Relaxed structures: Pm-3m HfRu(110) on F-43m BN(110)

2 cells of HfRu(110) on 3 of BN(110), with [1-10] along [1-1-2]; the film is strained by −2.9% and −2.9% in the plane and +2.4% along its normal. The learned potential PET-MAD placed the film on the substrate, for up to three pairs of terminations. DFT then relaxed up to 6 Å on each side of the interface, with the rest of the substrate held and the rest of the film rigid, and the same atoms of each slab alone.

The interface (33 B, 12 Hf, 33 N and 12 Ru atoms), relaxed in r2SCAN+rVV10:
90
Lattice="2.5531 3.6106 0 -5.1061 3.6106 0 0 0 40.32" pbc="T T F"
N -3.83 2.765 6.936
N -1.277 2.765 6.936
N 1.276 2.765 6.936
B -2.554 3.421 7.155
B 0 3.421 7.155
B -2.554 7.031 7.155
N 0 0.923 8.176
B -1.277 1.801 8.158
N -2.553 4.534 8.176
N 0 4.534 8.176
B -3.83 5.412 8.158
B -1.277 5.412 8.158
N -1.277 2.706 9.483
N 1.276 2.706 9.483
B -2.553 3.607 9.499
B 0 3.607 9.499
N -1.277 6.317 9.483
B -2.553 7.217 9.499
N 0 0.903 10.752
B -1.276 1.805 10.752
B 1.277 1.805 10.752
N -2.553 4.513 10.752
N 0 4.513 10.752
B -1.276 5.416 10.752
B 0 0 12.028
N -3.83 2.708 12.028
N -1.276 2.708 12.028
N 1.276 2.708 12.028
B -2.553 3.611 12.028
B 0 3.611 12.028
N 0 0.903 13.305
B -1.276 1.805 13.305
B 1.277 1.805 13.305
N -2.553 4.513 13.305
N 0 4.513 13.305
B -1.276 5.416 13.305
B 0 0 14.581
N -3.83 2.708 14.581
N -1.276 2.708 14.581
N 1.276 2.708 14.581
B -2.553 3.611 14.581
B 0 3.611 14.581
N 0 0.903 15.858
B -1.276 1.805 15.858
B 1.277 1.805 15.858
N -2.553 4.513 15.858
N 0 4.513 15.858
B -1.276 5.416 15.858
N -1.282 2.697 17.137
N 1.284 2.714 17.147
B -5.095 3.612 17.129
B -2.556 3.604 17.128
B -0.005 3.598 17.132
N -1.274 6.314 17.117
N 0.018 0.923 18.415
B -1.287 1.757 18.42
B 1.289 1.823 18.44
N -2.551 4.531 18.432
N -0.012 4.489 18.412
B -1.272 5.397 18.395
N -3.811 2.717 19.574
N -1.302 2.677 19.633
B -2.541 3.525 19.601
B -0.069 3.519 19.634
B -5.03 3.597 19.631
N 1.296 2.774 19.747
Hf 1.241 4.27 21.606
Hf -1.355 6.015 21.642
Ru -1.265 3.349 21.67
Ru -3.966 5.14 21.652
Hf -0.06 2.441 23.96
Hf -2.627 4.235 23.963
Ru -0.075 5.136 23.966
Ru -2.613 6.954 23.955
Ru -1.344 3.34 26.284
Hf 1.208 4.245 26.302
Ru -3.9 5.145 26.284
Hf -1.346 6.046 26.303
Hf -0.071 2.437 28.618
Hf -2.624 4.243 28.618
Ru -0.071 5.145 28.618
Ru -2.624 6.951 28.618
Ru -1.346 3.341 30.943
Ru -3.899 5.146 30.943
Hf 1.208 4.243 30.997
Hf -1.345 6.048 30.997
Ru -0.069 5.145 33.11
Ru -2.622 6.95 33.11
Hf -0.067 2.441 33.375
Hf -2.62 4.246 33.375

The strained slab of Pm-3m HfRu(110) alone (12 Hf and 12 Ru atoms), relaxed in r2SCAN+rVV10:
24
Lattice="2.5531 3.6106 0 -5.1061 3.6106 0 0 0 25.6" pbc="T T F"
Hf 1.19 4.306 6.925
Hf -1.363 6.112 6.925
Ru -1.364 3.403 7.142
Ru -3.917 5.208 7.142
Hf -0.087 2.501 9.287
Hf -2.64 4.306 9.288
Ru -0.087 5.209 9.335
Ru -2.64 7.014 9.335
Hf 1.19 4.306 11.638
Hf -1.363 6.111 11.638
Ru -1.363 3.403 11.657
Ru -3.916 5.209 11.657
Hf -0.087 2.501 13.965
Hf -2.64 4.306 13.965
Ru -0.087 5.208 13.965
Ru -2.64 7.014 13.965
Ru -1.362 3.404 16.29
Hf 1.192 4.306 16.344
Ru -3.915 5.21 16.29
Hf -1.361 6.111 16.344
Ru -0.086 5.208 18.457
Ru -2.639 7.013 18.457
Hf -0.083 2.504 18.722
Hf -2.636 4.309 18.722
